Relaxed structures: Fm-3m NdS(100) on Fm-3m TiN(100)

5 cells of NdS(100) on 9 of TiN(100), with [031] along [011]; the film is strained by −1.0% and −1.0% in the plane and +0.4% along its normal. The learned potential PET-MAD placed the film on the substrate, for up to three pairs of terminations. DFT then relaxed up to 6 Å on each side of the interface, with the rest of the substrate held and the rest of the film rigid, and the same atoms of each slab alone.

The interface (54 N, 25 Nd, 25 S and 54 Ti atoms), relaxed in r2SCAN+rVV10:
158
Lattice="8.9787 0 0 0 8.9787 0 0 0 40.32" pbc="T T F"
N 0.001 0 7.362
N 2.994 0 7.362
N 5.987 0 7.362
N 0.001 2.993 7.362
N 2.994 2.993 7.362
N 5.987 2.993 7.362
N 0.001 5.985 7.362
N 2.994 5.985 7.362
N 5.987 5.985 7.362
Ti 1.496 1.494 7.544
Ti 4.489 1.494 7.544
Ti 7.482 1.494 7.544
Ti 1.496 4.487 7.544
Ti 4.489 4.487 7.544
Ti 7.482 4.487 7.544
Ti 1.496 7.48 7.544
Ti 4.489 7.48 7.544
Ti 7.482 7.48 7.544
N 1.496 1.495 9.525
N 4.489 1.495 9.525
N 7.482 1.495 9.525
Ti 2.991 2.991 9.545
Ti 5.984 2.991 9.545
Ti 8.976 2.991 9.545
N 1.496 4.488 9.525
N 4.489 4.488 9.525
N 7.482 4.488 9.525
Ti 2.991 5.984 9.545
Ti 5.984 5.984 9.545
Ti 8.976 5.984 9.545
N 1.496 7.481 9.525
N 4.489 7.481 9.525
N 7.482 7.481 9.525
Ti 2.991 8.977 9.545
Ti 5.984 8.977 9.545
Ti 8.976 8.977 9.545
Ti 1.494 1.496 11.625
Ti 4.487 1.496 11.625
Ti 7.48 1.496 11.625
Ti 1.494 4.489 11.625
Ti 4.487 4.489 11.625
Ti 7.48 4.489 11.625
Ti 1.494 7.482 11.625
Ti 4.487 7.482 11.625
Ti 7.48 7.482 11.625
N -0.001 2.992 11.655
N 2.992 2.992 11.655
N 5.985 2.992 11.655
N -0.001 5.984 11.655
N 2.992 5.984 11.655
N 5.985 5.984 11.655
N -0.001 8.977 11.655
N 2.992 8.977 11.655
N 5.985 8.977 11.655
N 1.497 1.498 13.718
N 4.486 1.498 13.718
N 7.483 1.493 13.73
N 1.497 4.486 13.718
N 4.485 4.487 13.718
N 7.478 4.492 13.73
N 1.492 7.479 13.73
N 4.491 7.484 13.73
N 7.481 7.482 13.707
Ti 0.011 0.006 13.757
Ti 5.977 0.012 13.757
Ti 2.992 2.992 13.75
Ti 5.995 2.99 13.769
Ti 8.966 2.995 13.769
Ti 0.006 5.973 13.758
Ti 2.994 5.997 13.769
Ti 5.973 5.978 13.757
Ti 2.989 8.967 13.769
N 5.994 0.001 15.85
Ti 1.476 1.482 15.811
Ti 4.5 1.478 15.812
Ti 7.499 1.515 15.834
N 2.99 2.993 15.835
Ti 1.484 4.511 15.811
Ti 4.509 4.498 15.812
Ti 7.46 4.473 15.835
N 5.982 5.996 15.85
Ti 1.512 7.464 15.835
Ti 4.469 7.503 15.834
Ti 7.484 7.481 15.787
N 8.978 8.971 15.85
N 2.988 0.007 15.874
N 0.006 2.997 15.873
N 5.978 2.988 15.874
N 2.997 5.978 15.873
N 8.969 5.984 15.85
Ti 6.036 0.022 17.819
Ti 2.99 2.992 17.758
Ti 5.962 6.037 17.82
Ti 8.928 5.964 17.822
Ti 0.019 8.929 17.821
Ti 2.966 0.027 17.888
Ti 0.026 3.021 17.883
Ti 5.958 2.967 17.889
Ti 3.02 5.959 17.884
N 7.48 7.483 17.876
N 1.491 1.515 17.971
N 4.47 1.493 17.975
N 1.514 4.492 17.969
N 4.489 4.471 17.973
N 7.53 1.47 18.113
N 7.434 4.518 18.116
N 1.469 7.434 18.118
N 4.516 7.531 18.111
S 2.135 0.364 20.83
Nd 8.303 1.228 20.785
S 5.665 2.133 20.829
S 0.365 3.894 20.834
Nd 6.708 4.796 20.783
S 3.895 5.664 20.833
Nd 1.226 6.706 20.779
Nd 4.795 8.301 20.79
S 7.501 7.503 20.873
Nd 3.017 3.017 21.034
Nd 2.124 0.321 23.702
S 8.407 1.216 23.706
Nd 5.709 2.124 23.702
Nd 0.32 3.907 23.702
S 6.602 4.815 23.706
Nd 3.907 5.71 23.703
S 1.216 6.603 23.705
Nd 7.505 7.506 23.686
S 4.815 8.408 23.707
S 3.014 3.015 23.784
S 2.117 0.324 26.597
Nd 8.402 1.221 26.597
S 5.709 2.119 26.597
Nd 3.015 3.017 26.597
S 0.321 3.915 26.597
Nd 6.606 4.813 26.597
S 3.913 5.711 26.597
Nd 1.219 6.609 26.597
S 7.504 7.506 26.597
Nd 4.811 8.404 26.597
S 8.401 1.226 29.543
S 3.013 3.022 29.543
S 6.605 4.817 29.543
S 1.218 6.613 29.543
S 4.809 8.409 29.543
Nd 2.118 0.326 29.563
Nd 5.709 2.122 29.563
Nd 0.322 3.918 29.563
Nd 3.914 5.714 29.563
Nd 7.505 7.509 29.563
Nd 8.403 1.225 32.386
Nd 3.016 3.021 32.386
Nd 6.607 4.817 32.386
Nd 1.22 6.612 32.386
Nd 4.811 8.408 32.386
S 2.118 0.329 32.653
S 5.71 2.124 32.653
S 0.323 3.92 32.653
S 3.914 5.716 32.653
S 7.505 7.511 32.653

The strained slab of Fm-3m NdS(100) alone (25 Nd and 25 S atoms), relaxed in r2SCAN+rVV10:
50
Lattice="8.9787 0 0 0 8.9787 0 0 0 25.6" pbc="T T F"
S 2.123 0.328 6.91
S 5.714 2.124 6.91
S 0.327 3.92 6.91
S 3.918 5.715 6.91
S 7.51 7.511 6.91
Nd 8.408 1.226 7.23
Nd 3.021 3.022 7.23
Nd 6.612 4.817 7.23
Nd 1.225 6.613 7.23
Nd 4.816 8.409 7.23
Nd 2.123 0.328 9.883
Nd 5.714 2.124 9.883
Nd 0.327 3.919 9.883
Nd 3.918 5.715 9.883
Nd 7.51 7.511 9.883
S 8.408 1.226 9.98
S 3.021 3.022 9.98
S 6.612 4.817 9.98
S 1.225 6.613 9.98
S 4.816 8.409 9.98
S 2.123 0.327 12.801
Nd 8.408 1.225 12.801
S 5.714 2.123 12.801
Nd 3.021 3.021 12.801
S 0.327 3.919 12.801
Nd 6.612 4.816 12.801
S 3.919 5.714 12.801
Nd 1.225 6.612 12.801
S 7.51 7.51 12.801
Nd 4.816 8.408 12.801
S 8.407 1.229 15.747
S 3.019 3.025 15.747
S 6.611 4.821 15.747
S 1.224 6.617 15.747
S 4.815 8.412 15.747
Nd 2.124 0.33 15.767
Nd 5.715 2.126 15.767
Nd 0.328 3.921 15.767
Nd 3.919 5.717 15.767
Nd 7.511 7.513 15.767
Nd 8.409 1.229 18.59
Nd 3.022 3.024 18.59
Nd 6.613 4.82 18.59
Nd 1.226 6.616 18.59
Nd 4.817 8.412 18.59
S 2.124 0.332 18.857
S 5.715 2.128 18.857
S 0.328 3.924 18.857
S 3.92 5.719 18.857
S 7.511 7.515 18.857
